Relaxed structures from a DFT study of an adlayer of PhEt on Ru(0001)

They can include metastable forms and reference structures, such as a clean host or a free molecule. Learned potentials proposed many of the starting structures, and made any amorphous part.

A slab (C32H40Ru100), relaxed in rev-vdW-DF2 with the first 50 atoms held:
172
Lattice="13.5531 0 0 -6.7765 11.7373 0 0 0 25" pbc="T T F"
Ru 0 1.565 6
Ru 2.711 1.565 6
Ru 5.421 1.565 6
Ru 8.132 1.565 6
Ru 10.842 1.565 6
Ru -1.355 3.912 6
Ru 1.355 3.912 6
Ru 4.066 3.912 6
Ru 6.777 3.912 6
Ru 9.487 3.912 6
Ru -2.711 6.26 6
Ru 0 6.26 6
Ru 2.711 6.26 6
Ru 5.421 6.26 6
Ru 8.132 6.26 6
Ru -4.066 8.607 6
Ru -1.355 8.607 6
Ru 1.355 8.607 6
Ru 4.066 8.607 6
Ru 6.776 8.607 6
Ru -5.421 10.955 6
Ru -2.711 10.955 6
Ru 0 10.955 6
Ru 2.711 10.955 6
Ru 5.421 10.955 6
Ru 1.355 0.782 8.138
Ru 4.066 0.782 8.138
Ru 6.777 0.782 8.138
Ru 9.487 0.782 8.138
Ru 12.198 0.782 8.138
Ru 0 3.13 8.138
Ru 2.711 3.13 8.138
Ru 5.421 3.13 8.138
Ru 8.132 3.13 8.138
Ru 10.843 3.13 8.138
Ru -1.355 5.477 8.138
Ru 1.355 5.477 8.138
Ru 4.066 5.477 8.138
Ru 6.777 5.477 8.138
Ru 9.487 5.477 8.138
Ru -2.711 7.825 8.138
Ru 0 7.825 8.138
Ru 2.711 7.825 8.138
Ru 5.421 7.825 8.138
Ru 8.132 7.825 8.138
Ru -4.066 10.172 8.138
Ru -1.355 10.172 8.138
Ru 1.355 10.172 8.138
Ru 4.066 10.172 8.138
Ru 6.777 10.172 8.138
Ru 1.359 3.916 10.246
Ru -0.007 6.252 10.25
Ru 5.419 6.26 10.25
Ru 0.015 1.553 10.268
Ru 2.714 1.561 10.265
Ru 5.429 1.564 10.287
Ru 8.121 1.565 10.255
Ru 10.856 1.56 10.267
Ru -1.351 3.912 10.263
Ru 4.079 3.919 10.275
Ru 6.768 3.914 10.279
Ru 9.483 3.92 10.251
Ru -2.708 6.26 10.254
Ru 2.715 6.256 10.286
Ru 8.135 6.269 10.286
Ru -4.059 8.607 10.298
Ru -1.354 8.599 10.27
Ru 1.353 8.594 10.294
Ru 4.07 8.615 10.274
Ru 6.78 8.62 10.281
Ru -5.42 10.96 10.29
Ru -2.712 10.955 10.267
Ru -0.009 10.956 10.263
Ru 2.711 10.951 10.267
Ru 5.418 10.951 10.255
Ru 4.085 0.795 12.316
Ru 12.205 0.814 12.298
Ru 0.009 3.115 12.294
Ru 5.423 3.109 12.346
Ru 8.157 3.141 12.302
Ru 10.864 3.123 12.281
Ru 2.682 3.152 12.299
Ru 1.341 5.448 12.308
Ru 9.492 5.453 12.307
Ru 2.707 7.808 12.317
Ru 8.142 7.82 12.317
Ru -1.362 10.186 12.309
Ru 6.808 0.785 12.405
Ru 9.535 0.84 12.362
Ru -1.377 5.378 12.422
Ru 4.018 5.446 12.434
Ru 6.805 5.465 12.374
Ru 0.031 7.793 12.434
Ru 5.412 7.839 12.361
Ru 1.354 10.142 12.369
Ru -4.065 10.164 12.431
Ru 4.025 10.205 12.397
Ru 6.766 10.204 12.438
Ru 1.4 0.838 12.457
Ru -2.723 7.808 12.452
C 5.412 4.63 14.386
C 10.076 0.434 14.476
C 2.333 0.555 14.507
C 7.535 0.623 14.505
C 8.878 1.216 14.463
C 6.635 5.392 14.517
C -2.126 5.547 14.522
C -0.69 5.488 14.486
C 0.106 6.706 14.472
C 4.06 6.681 14.47
C 6.542 6.822 14.487
C -2.782 6.859 14.504
C 5.264 7.495 14.487
C -0.544 7.975 14.544
C -1.999 8.058 14.539
C -4.759 9.823 14.539
C 1.958 10.102 14.479
C 3.299 10.705 14.464
C -3.881 10.948 14.524
C 0.763 10.902 14.451
C 6.82 11.343 14.515
C 0.915 0.771 14.589
H 5.46 3.559 14.644
C 4.113 5.249 14.571
C 7.35 10.019 14.55
H 10.988 0.945 14.802
H 8.957 2.259 14.794
H 3.138 7.173 14.807
H 7.426 7.385 14.804
H -0.173 10.451 14.793
H 2.984 1.362 14.862
H 11.093 3.452 14.895
H -0.217 4.584 14.879
H 7.518 4.914 14.947
H 1.119 6.646 14.878
H -3.791 6.889 14.932
H 1.884 9.088 14.881
H -2.864 10.849 14.913
H 5.805 11.477 14.892
H -0.637 2.187 15.022
H 3.086 3.432 14.979
H 9.631 4.442 14.95
H 5.173 8.468 14.971
H -4.394 8.884 14.957
H -2.425 8.941 15.015
H 0.998 2.847 15.111
H 2.076 4.867 15.138
H -0.013 8.759 15.074
H 6.757 9.261 15.052
H 4.041 10.221 15.119
C 10.697 4.429 15.24
H 5.55 0.942 15.313
C 0.392 1.963 15.358
H 6.64 2.33 15.443
C 3.083 4.475 15.35
C 6.592 1.233 15.535
C 10.828 4.538 16.765
C 0.409 1.717 16.873
C 3.357 4.499 16.86
C 6.96 0.839 16.973
H -0.227 0.861 17.144
H 4.345 4.069 17.087
H -1.669 4.501 17.073
H -3.148 5.487 17.129
H 0.106 11.488 17.122
H 7.995 1.133 17.208
H 1.431 1.499 17.223
H 3.343 5.531 17.244
H 10.296 3.714 17.264
H 0.04 2.598 17.422
H 2.598 3.92 17.408
H 6.294 1.329 17.7

A slab (C32H40Ru100), relaxed in rev-vdW-DF2 with the first 50 atoms held:
172
Lattice="13.5531 0 0 -6.7765 11.7373 0 0 0 25" pbc="T T F"
Ru 0 1.565 6
Ru 2.711 1.565 6
Ru 5.421 1.565 6
Ru 8.132 1.565 6
Ru 10.842 1.565 6
Ru -1.355 3.912 6
Ru 1.355 3.912 6
Ru 4.066 3.912 6
Ru 6.777 3.912 6
Ru 9.487 3.912 6
Ru -2.711 6.26 6
Ru 0 6.26 6
Ru 2.711 6.26 6
Ru 5.421 6.26 6
Ru 8.132 6.26 6
Ru -4.066 8.607 6
Ru -1.355 8.607 6
Ru 1.355 8.607 6
Ru 4.066 8.607 6
Ru 6.776 8.607 6
Ru -5.421 10.955 6
Ru -2.711 10.955 6
Ru 0 10.955 6
Ru 2.711 10.955 6
Ru 5.421 10.955 6
Ru 1.355 0.782 8.138
Ru 4.066 0.782 8.138
Ru 6.777 0.782 8.138
Ru 9.487 0.782 8.138
Ru 12.198 0.782 8.138
Ru 0 3.13 8.138
Ru 2.711 3.13 8.138
Ru 5.421 3.13 8.138
Ru 8.132 3.13 8.138
Ru 10.843 3.13 8.138
Ru -1.355 5.477 8.138
Ru 1.355 5.477 8.138
Ru 4.066 5.477 8.138
Ru 6.777 5.477 8.138
Ru 9.487 5.477 8.138
Ru -2.711 7.825 8.138
Ru 0 7.825 8.138
Ru 2.711 7.825 8.138
Ru 5.421 7.825 8.138
Ru 8.132 7.825 8.138
Ru -4.066 10.172 8.138
Ru -1.355 10.172 8.138
Ru 1.355 10.172 8.138
Ru 4.066 10.172 8.138
Ru 6.777 10.172 8.138
Ru 5.434 1.565 10.246
Ru 10.841 1.566 10.248
Ru 2.711 6.257 10.242
Ru -0.003 1.562 10.266
Ru 2.703 1.571 10.267
Ru 8.14 1.578 10.268
Ru -1.359 3.924 10.282
Ru 1.366 3.902 10.264
Ru 4.057 3.907 10.258
Ru 6.784 3.907 10.303
Ru 9.481 3.909 10.28
Ru -2.718 6.267 10.263
Ru -0.01 6.273 10.268
Ru 5.421 6.251 10.279
Ru 8.133 6.263 10.274
Ru -4.07 8.616 10.274
Ru -1.354 8.605 10.26
Ru 1.346 8.613 10.267
Ru 4.076 8.615 10.276
Ru 6.769 8.616 10.25
Ru 0.007 10.949 10.267
Ru 2.714 10.95 10.292
Ru -5.425 10.956 10.3
Ru -2.71 10.95 10.29
Ru 5.42 10.953 10.282
Ru 1.306 0.82 12.343
Ru 6.787 0.791 12.301
Ru 12.207 0.815 12.307
Ru -0.014 3.164 12.296
Ru -1.332 5.485 12.314
Ru 1.362 5.479 12.285
Ru 4.013 5.479 12.321
Ru 6.774 5.474 12.325
Ru 9.484 5.483 12.315
Ru 2.712 7.794 12.293
Ru 8.117 7.816 12.346
Ru -4.072 10.174 12.318
Ru 1.374 10.16 12.329
Ru 9.495 0.724 12.412
Ru 4.069 0.765 12.375
Ru 5.402 3.129 12.351
Ru 10.891 3.165 12.419
Ru -2.717 7.832 12.426
Ru 5.38 7.779 12.382
Ru 4.051 10.135 12.355
Ru -1.339 10.178 12.352
Ru 2.641 3.164 12.52
Ru 8.112 3.175 12.495
Ru 0.055 7.772 12.46
Ru 6.783 10.229 12.466
C 2.359 1.762 14.348
C 6.477 7.268 14.447
C -0.048 9.335 14.424
C 5.217 9.411 14.438
C 3.558 0.941 14.471
C 8.878 1.032 14.498
C 10.308 1.024 14.467
C 4.822 1.606 14.485
C 8.17 2.306 14.539
C 11.049 2.284 14.461
C 4.909 3.057 14.466
C 10.346 3.534 14.502
C 3.657 3.811 14.483
C -0.804 6.993 14.48
C -2.194 7.438 14.534
C 5.232 7.964 14.524
C 7.748 7.973 14.457
C -2.474 8.837 14.521
C 7.678 9.425 14.48
C -1.404 9.827 14.48
H 1.394 1.26 14.55
C 2.378 3.176 14.643
C 8.883 3.55 14.605
C 0.279 7.939 14.595
C 6.453 10.157 14.63
H 6.471 6.213 14.735
H 0.755 10.041 14.691
H 5.692 1.045 14.84
H 3.727 4.875 14.767
H -0.603 5.962 14.8
H 4.28 9.89 14.766
H -4.992 9.963 14.837
H 10.809 0.149 14.877
H 8.373 0.168 14.94
H 12.068 2.273 14.857
H 10.874 4.39 14.934
H 4.348 7.446 14.901
H -3.421 9.158 14.946
H -3.32 11.692 14.931
H 7.201 2.293 15.036
H 0.277 3.418 14.967
H 5.749 3.517 14.993
H 1.962 6.645 14.966
H -2.922 6.754 14.98
H 8.578 7.514 15.002
H 2.316 8.372 15.025
H -1.565 10.77 15.007
H 12.754 0.487 15.13
H 1.221 4.886 15.203
H 8.699 5.61 15.188
C 1.564 7.612 15.316
C 1.23 3.801 15.386
H 7.233 4.649 15.424
C 8.328 4.624 15.511
C 6.482 11.351 15.565
H -6.017 11.644 15.696
C 1.391 7.602 16.841
C 1.3 3.515 16.891
H 4.824 10.794 16.89
C 5.897 11.031 16.946
C 8.708 4.383 16.979
H 1.288 2.431 17.087
H 9.8 4.375 17.114
H 0.667 6.832 17.149
H 1.021 8.574 17.203
H 8.32 3.414 17.328
H 2.226 3.923 17.326
H 2.347 7.391 17.344
H 0.447 3.966 17.419
H 6.407 10.166 17.397
H 12.79 0.153 17.625
H 8.292 5.172 17.624

A slab (C32H40Ru100), relaxed in rev-vdW-DF2 with the first 50 atoms held:
172
Lattice="13.5531 0 0 -6.7765 11.7373 0 0 0 25" pbc="T T F"
Ru 0 1.565 6
Ru 2.711 1.565 6
Ru 5.421 1.565 6
Ru 8.132 1.565 6
Ru 10.842 1.565 6
Ru -1.355 3.912 6
Ru 1.355 3.912 6
Ru 4.066 3.912 6
Ru 6.777 3.912 6
Ru 9.487 3.912 6
Ru -2.711 6.26 6
Ru 0 6.26 6
Ru 2.711 6.26 6
Ru 5.421 6.26 6
Ru 8.132 6.26 6
Ru -4.066 8.607 6
Ru -1.355 8.607 6
Ru 1.355 8.607 6
Ru 4.066 8.607 6
Ru 6.776 8.607 6
Ru -5.421 10.955 6
Ru -2.711 10.955 6
Ru 0 10.955 6
Ru 2.711 10.955 6
Ru 5.421 10.955 6
Ru 1.355 0.782 8.138
Ru 4.066 0.782 8.138
Ru 6.777 0.782 8.138
Ru 9.487 0.782 8.138
Ru 12.198 0.782 8.138
Ru 0 3.13 8.138
Ru 2.711 3.13 8.138
Ru 5.421 3.13 8.138
Ru 8.132 3.13 8.138
Ru 10.843 3.13 8.138
Ru -1.355 5.477 8.138
Ru 1.355 5.477 8.138
Ru 4.066 5.477 8.138
Ru 6.777 5.477 8.138
Ru 9.487 5.477 8.138
Ru -2.711 7.825 8.138
Ru 0 7.825 8.138
Ru 2.711 7.825 8.138
Ru 5.421 7.825 8.138
Ru 8.132 7.825 8.138
Ru -4.066 10.172 8.138
Ru -1.355 10.172 8.138
Ru 1.355 10.172 8.138
Ru 4.066 10.172 8.138
Ru 6.777 10.172 8.138
Ru 1.356 3.915 10.244
Ru 1.354 8.619 10.245
Ru 0.002 1.553 10.28
Ru 2.712 1.552 10.274
Ru 5.407 1.557 10.27
Ru 8.122 1.576 10.278
Ru 10.848 1.56 10.26
Ru -1.352 3.921 10.272
Ru 4.057 3.91 10.255
Ru 6.786 3.908 10.265
Ru 9.48 3.914 10.269
Ru 0.001 6.248 10.277
Ru 2.701 6.248 10.274
Ru -2.71 6.268 10.298
Ru 5.408 6.263 10.267
Ru 8.136 6.257 10.257
Ru -4.064 8.602 10.261
Ru -1.355 8.618 10.269
Ru 4.061 8.609 10.272
Ru 6.783 8.599 10.254
Ru -5.406 10.954 10.286
Ru -2.708 10.957 10.305
Ru 0.008 10.957 10.261
Ru 2.714 10.951 10.261
Ru 5.42 10.966 10.27
Ru 1.331 0.754 12.319
Ru 6.763 0.818 12.299
Ru 5.418 3.111 12.299
Ru 10.846 3.127 12.299
Ru -1.34 5.504 12.346
Ru 4.036 5.503 12.317
Ru -2.669 7.826 12.311
Ru 2.728 7.827 12.296
Ru 5.394 7.798 12.295
Ru 0.007 7.853 12.301
Ru 6.797 10.159 12.308
Ru 9.456 0.825 12.373
Ru 12.161 0.759 12.385
Ru -0.023 3.115 12.362
Ru 2.723 3.141 12.353
Ru 8.111 3.19 12.387
Ru 6.693 5.473 12.355
Ru 9.546 5.47 12.434
Ru 1.35 5.551 12.448
Ru 8.096 7.788 12.366
Ru 4.113 10.116 12.393
Ru -4.066 10.154 12.448
Ru -1.311 10.174 12.44
Ru 1.413 10.154 12.39
Ru 4.071 0.794 12.494
C 0.025 4.943 14.386
C 7.92 7.126 14.443
C 8.898 0.151 14.475
C 11.425 0.33 14.462
C 10.09 0.933 14.495
C 1.198 2.769 14.465
C -0.03 3.494 14.49
C 2.474 3.454 14.467
C 8.027 4.139 14.455
C 2.474 4.908 14.451
C 6.759 4.874 14.478
C 6.712 6.301 14.46
C 9.17 6.373 14.511
C -3.358 9.619 14.535
C -1.903 9.629 14.527
C 3.477 9.844 14.525
H 6.805 10.176 14.48
C 2.138 10.427 14.46
C -1.197 10.873 14.537
C 3.435 0.373 14.59
C 4.859 0.407 14.614
C 9.241 4.95 14.614
H -0.886 5.506 14.644
C 1.26 5.667 14.582
C 4.677 10.606 14.555
C -4.071 10.852 14.562
H 7.991 0.639 14.83
H 1.157 1.725 14.789
H 5.866 4.334 14.808
H 3.407 5.41 14.754
H 5.772 6.773 14.772
H 10.002 1.946 14.879
H -0.903 3.027 14.946
H -3.5 6.9 14.885
H 0.425 7.614 14.893
H -3.852 8.743 14.943
H -1.393 8.739 14.905
H 3.563 8.808 14.866
H -0.19 10.867 14.944
H 12.197 0.86 15.04
H 6.535 1.72 14.985
H 3.309 2.988 14.987
H 8.021 3.191 15.011
H 10.838 3.532 14.964
H 7.873 8.043 15.044
H -5.071 10.862 14.995
H 2.925 1.202 15.072
H 2.176 7.521 15.088
H 5.778 8.856 15.07
H 1.387 9.911 15.074
C 5.91 9.947 15.116
H 4.978 2.458 15.254
C 1.239 6.985 15.306
C 5.533 1.519 15.395
C 10.361 4.392 15.46
H -2.413 5.162 15.548
C 6.231 10.37 16.555
H 6.475 11.441 16.623
C 1.065 6.82 16.821
C 5.629 1.198 16.892
H 9.206 3.158 16.867
C 9.914 4 16.875
H 7.091 9.803 16.945
H 6.221 0.287 17.067
H 0.116 6.312 17.056
H 1.882 6.218 17.247
H 5.367 10.179 17.211
H 4.628 1.034 17.322
H 1.062 7.798 17.325
H 6.108 2.024 17.439
H 9.42 4.848 17.374
H 10.781 3.701 17.483

A slab (C40H50Ru100), relaxed in rev-vdW-DF2 with the first 50 atoms held:
190
Lattice="13.5531 0 0 -6.7765 11.7373 0 0 0 25" pbc="T T F"
Ru 0 1.565 6
Ru 2.711 1.565 6
Ru 5.421 1.565 6
Ru 8.132 1.565 6
Ru 10.842 1.565 6
Ru -1.355 3.912 6
Ru 1.355 3.912 6
Ru 4.066 3.912 6
Ru 6.777 3.912 6
Ru 9.487 3.912 6
Ru -2.711 6.26 6
Ru 0 6.26 6
Ru 2.711 6.26 6
Ru 5.421 6.26 6
Ru 8.132 6.26 6
Ru -4.066 8.607 6
Ru -1.355 8.607 6
Ru 1.355 8.607 6
Ru 4.066 8.607 6
Ru 6.776 8.607 6
Ru -5.421 10.955 6
Ru -2.711 10.955 6
Ru 0 10.955 6
Ru 2.711 10.955 6
Ru 5.421 10.955 6
Ru 1.355 0.782 8.138
Ru 4.066 0.782 8.138
Ru 6.777 0.782 8.138
Ru 9.487 0.782 8.138
Ru 12.198 0.782 8.138
Ru 0 3.13 8.138
Ru 2.711 3.13 8.138
Ru 5.421 3.13 8.138
Ru 8.132 3.13 8.138
Ru 10.843 3.13 8.138
Ru -1.355 5.477 8.138
Ru 1.355 5.477 8.138
Ru 4.066 5.477 8.138
Ru 6.777 5.477 8.138
Ru 9.487 5.477 8.138
Ru -2.711 7.825 8.138
Ru 0 7.825 8.138
Ru 2.711 7.825 8.138
Ru 5.421 7.825 8.138
Ru 8.132 7.825 8.138
Ru -4.066 10.172 8.138
Ru -1.355 10.172 8.138
Ru 1.355 10.172 8.138
Ru 4.066 10.172 8.138
Ru 6.777 10.172 8.138
Ru -0.011 1.563 10.272
Ru 2.719 1.554 10.277
Ru 5.419 1.566 10.255
Ru 8.135 1.58 10.28
Ru 10.842 1.563 10.265
Ru -1.356 3.929 10.277
Ru 1.368 3.906 10.27
Ru 4.048 3.898 10.289
Ru 6.78 3.908 10.26
Ru 9.483 3.909 10.262
Ru -2.707 6.258 10.26
Ru -0.002 6.253 10.272
Ru 2.715 6.272 10.28
Ru 5.423 6.254 10.271
Ru 8.124 6.26 10.277
Ru -4.058 8.609 10.282
Ru -1.361 8.601 10.277
Ru 1.365 8.599 10.265
Ru 4.063 8.6 10.262
Ru 6.777 8.622 10.28
Ru -5.423 10.95 10.269
Ru 0.002 10.948 10.268
Ru 5.425 10.949 10.255
Ru -2.706 10.967 10.275
Ru 2.7 10.951 10.277
Ru 6.79 0.728 12.3
Ru 1.306 0.795 12.311
Ru 9.461 0.786 12.308
Ru -0.038 3.147 12.303
Ru 5.421 3.132 12.315
Ru 10.853 3.078 12.302
Ru 1.375 5.418 12.309
Ru 4.042 5.476 12.315
Ru 9.478 5.478 12.322
Ru -0.007 7.819 12.328
Ru 5.43 7.763 12.304
Ru 8.101 7.839 12.31
Ru -4.041 10.141 12.317
Ru -1.372 10.169 12.306
Ru 4.057 10.167 12.319
Ru 12.19 0.806 12.38
Ru 8.151 3.107 12.44
Ru -1.336 5.457 12.432
Ru 6.789 5.506 12.385
Ru -2.706 7.85 12.398
Ru 1.361 10.193 12.391
Ru 6.792 10.157 12.439
Ru 4.13 0.741 12.492
Ru 2.697 3.107 12.455
Ru 2.727 7.795 12.453
H 5.64 3.229 14.193
C 6.707 3.655 14.216
H 9.616 5.495 14.182
C -2.897 6.01 14.207
H 0.114 7.822 14.199
C 1.175 8.287 14.226
H 4.212 10.142 14.171
C 5.258 10.654 14.2
H 1.062 1.252 14.305
C 2.154 1.51 14.276
C 3.095 0.41 14.391
H -4.096 11.133 14.528
H 11.083 0.835 14.645
H 7.461 1.634 14.606
C 7.709 2.703 14.639
H -2.018 4.046 14.613
H 1.977 6.279 14.609
C 2.202 7.354 14.623
H 6.112 8.68 14.598
C -1.844 5.127 14.654
H 5.891 5.641 14.657
C -2.927 7.354 14.747
H -3.855 7.93 14.655
C 6.298 9.76 14.656
H 0.306 10.236 14.688
C 12.006 0.255 14.753
C 2.498 2.815 14.776
C 6.776 4.998 14.757
C 1.216 9.63 14.762
C 4.404 0.714 14.891
H 1.686 3.533 14.918
H -1.691 11.624 15.088
H 9.019 0.368 15.42
H -0.368 2.75 15.528
C 8.733 3.127 15.523
H 3.946 5.05 15.532
C -0.864 5.62 15.547
H 7.545 7.449 15.543
C 3.253 7.816 15.453
C 4.59 1.928 15.623
C 3.674 2.959 15.584
C 7.248 10.23 15.593
C 12.927 0.66 15.736
C 7.751 5.346 15.704
H 4.038 7.117 15.744
C -1.974 7.781 15.685
H -2.72 9.773 15.665
C 2.219 10.011 15.674
H 9.484 2.402 15.847
H -0.079 4.941 15.889
C 3.241 9.102 15.99
H 8.018 9.543 15.955
C 8.736 4.407 16.063
C -0.932 6.912 16.059
C -6.385 11.509 16.132
H 5.496 2.041 16.225
C -0.749 2.049 16.301
C 3.917 4.254 16.303
C 7.72 6.705 16.341
C -2.111 9.134 16.323
C 2.207 11.391 16.266
H 11.731 2.297 16.395
H -1.114 9.6 16.395
H 0.049 11.617 16.558
H 4.041 9.411 16.669
H 4.918 4.228 16.764
H 9.512 4.695 16.778
H 8.71 6.924 16.771
H -0.176 7.253 16.774
H 1.121 0.078 16.884
H 1.866 4.704 16.928
H 3.129 11.544 16.851
H 5.646 6.643 17.034
C 0.983 11.698 17.135
C 2.874 4.627 17.361
C 6.649 6.855 17.429
H 7.812 0.985 17.536
H 1.049 2.188 17.535
C -0.041 2.303 17.627
H -3.755 8.678 17.695
C -2.735 9.091 17.725
H 3.112 5.601 17.816
H 6.644 7.879 17.834
H -0.234 3.328 17.976
H 0.917 10.999 17.982
H 2.839 3.873 18.163
H -2.793 10.105 18.152
H 6.834 6.156 18.259
H -0.392 1.608 18.406
H -2.14 8.466 18.407

A slab (C40H50Ru100), relaxed in rev-vdW-DF2 with the first 50 atoms held:
190
Lattice="13.5531 0 0 -6.7765 11.7373 0 0 0 25" pbc="T T F"
Ru 0 1.565 6
Ru 2.711 1.565 6
Ru 5.421 1.565 6
Ru 8.132 1.565 6
Ru 10.842 1.565 6
Ru -1.355 3.912 6
Ru 1.355 3.912 6
Ru 4.066 3.912 6
Ru 6.777 3.912 6
Ru 9.487 3.912 6
Ru -2.711 6.26 6
Ru 0 6.26 6
Ru 2.711 6.26 6
Ru 5.421 6.26 6
Ru 8.132 6.26 6
Ru -4.066 8.607 6
Ru -1.355 8.607 6
Ru 1.355 8.607 6
Ru 4.066 8.607 6
Ru 6.776 8.607 6
Ru -5.421 10.955 6
Ru -2.711 10.955 6
Ru 0 10.955 6
Ru 2.711 10.955 6
Ru 5.421 10.955 6
Ru 1.355 0.782 8.138
Ru 4.066 0.782 8.138
Ru 6.777 0.782 8.138
Ru 9.487 0.782 8.138
Ru 12.198 0.782 8.138
Ru 0 3.13 8.138
Ru 2.711 3.13 8.138
Ru 5.421 3.13 8.138
Ru 8.132 3.13 8.138
Ru 10.843 3.13 8.138
Ru -1.355 5.477 8.138
Ru 1.355 5.477 8.138
Ru 4.066 5.477 8.138
Ru 6.777 5.477 8.138
Ru 9.487 5.477 8.138
Ru -2.711 7.825 8.138
Ru 0 7.825 8.138
Ru 2.711 7.825 8.138
Ru 5.421 7.825 8.138
Ru 8.132 7.825 8.138
Ru -4.066 10.172 8.138
Ru -1.355 10.172 8.138
Ru 1.355 10.172 8.138
Ru 4.066 10.172 8.138
Ru 6.777 10.172 8.138
Ru -0.01 1.56 10.279
Ru 2.714 1.559 10.258
Ru 5.419 1.557 10.267
Ru 8.136 1.578 10.276
Ru 10.845 1.558 10.268
Ru -1.351 3.927 10.279
Ru 1.354 3.911 10.265
Ru 4.054 3.912 10.269
Ru 6.786 3.901 10.275
Ru 9.485 3.912 10.252
Ru 8.113 6.247 10.285
Ru -2.707 6.256 10.262
Ru -0.003 6.257 10.259
Ru 2.709 6.276 10.277
Ru 5.432 6.253 10.269
Ru -4.064 8.601 10.273
Ru -1.366 8.609 10.278
Ru 1.359 8.605 10.26
Ru 4.063 8.6 10.271
Ru 6.78 8.621 10.28
Ru 2.705 10.948 10.277
Ru 5.43 10.946 10.264
Ru -5.424 10.95 10.265
Ru -2.711 10.971 10.282
Ru 0.007 10.956 10.284
Ru 1.348 0.785 12.325
Ru 6.801 0.751 12.319
Ru 9.47 0.778 12.307
Ru -0.024 3.133 12.309
Ru 5.369 3.139 12.306
Ru 10.859 3.076 12.299
Ru 1.364 5.426 12.302
Ru 4.026 5.496 12.301
Ru 9.477 5.478 12.312
Ru -0.013 7.826 12.32
Ru 5.438 7.765 12.308
Ru 8.104 7.825 12.313
Ru -4.058 10.112 12.306
Ru -1.388 10.186 12.312
Ru 4.059 10.165 12.327
Ru 4.079 0.767 12.448
Ru 12.204 0.802 12.39
Ru 2.704 3.157 12.381
Ru -1.339 5.456 12.434
Ru 6.762 5.454 12.45
Ru -2.703 7.85 12.393
Ru 2.727 7.803 12.432
Ru 1.36 10.196 12.401
Ru 8.2 3.089 12.49
Ru 6.791 10.143 12.454
H 1.512 0.811 14.193
C 2.571 1.281 14.23
H 9.633 5.582 14.188
C -2.85 6.007 14.21
H 0.1 7.876 14.182
C 1.149 8.376 14.208
H 4.185 10.155 14.198
C 5.244 10.623 14.225
H 5.138 3.556 14.271
C 6.232 3.83 14.25
C 7.182 2.74 14.383
H 6.777 1.721 14.519
H -2.1 3.978 14.577
C -1.843 5.046 14.599
H 1.997 6.399 14.603
C 2.192 7.478 14.646
H 6.051 8.617 14.611
C 6.272 9.693 14.628
H -3.411 11.013 14.597
C 3.59 0.349 14.657
H 11.146 0.833 14.682
H 1.709 3.248 14.669
H -3.668 7.976 14.701
H 0.213 10.303 14.672
C 12.059 0.231 14.755
C 2.597 2.616 14.793
C 6.544 5.136 14.766
C -2.779 7.339 14.77
C 1.136 9.716 14.755
C 8.48 3.064 14.898
H 5.716 5.837 14.898
H 9.177 2.25 15.093
H -0.439 2.707 15.381
C -0.786 5.467 15.445
C 3.185 7.952 15.534
C 7.319 10.158 15.461
C 4.575 0.778 15.583
C 8.634 4.275 15.644
H 3.284 5.08 15.589
C 7.699 5.288 15.601
H 7.869 7.397 15.644
H -1.989 9.775 15.575
H 8.215 0.409 15.655
C 13.063 0.618 15.664
H -0.017 4.746 15.724
C -1.78 7.674 15.702
C 2.102 10.126 15.691
C 3.553 2.98 15.755
H -5.45 9.46 15.76
H 5.332 0.065 15.918
H 3.962 7.261 15.868
C -0.778 6.739 16.01
C -6.247 11.447 15.989
C 4.543 2.052 16.132
C 3.135 9.243 16.053
C -0.493 2.004 16.237
H 9.527 4.397 16.264
C 1.985 11.476 16.338
C 3.511 4.346 16.383
C 7.879 6.564 16.373
C -1.8 9.022 16.36
H 9.77 0.163 16.472
H 10.903 2.257 16.514
H 1.328 0.023 16.668
H 0.02 7.018 16.704
H 0.425 2.15 16.829
H 4.512 4.595 16.77
H 8.876 6.567 16.841
H -0.803 9.235 16.776
H 3.898 9.572 16.765
H 5.299 2.348 16.865
H 5.8 6.86 16.997
C 11.834 2.339 17.093
H -3.863 8.95 17.088
H 1.47 4.249 17.17
C 6.807 6.82 17.438
H -1.657 3.369 17.477
C 2.487 4.481 17.517
C -2.853 9.16 17.468
H 0.246 11.069 17.606
C 1.277 11.444 17.701
H 2.482 5.507 17.917
H 6.983 7.78 17.948
H -2.852 10.18 17.882
H 11.757 1.656 17.953
H 8.008 0.717 18.135
H 6.809 6.022 18.196
H 2.722 3.792 18.342
H -2.653 8.454 18.288
H 1.808 10.79 18.408
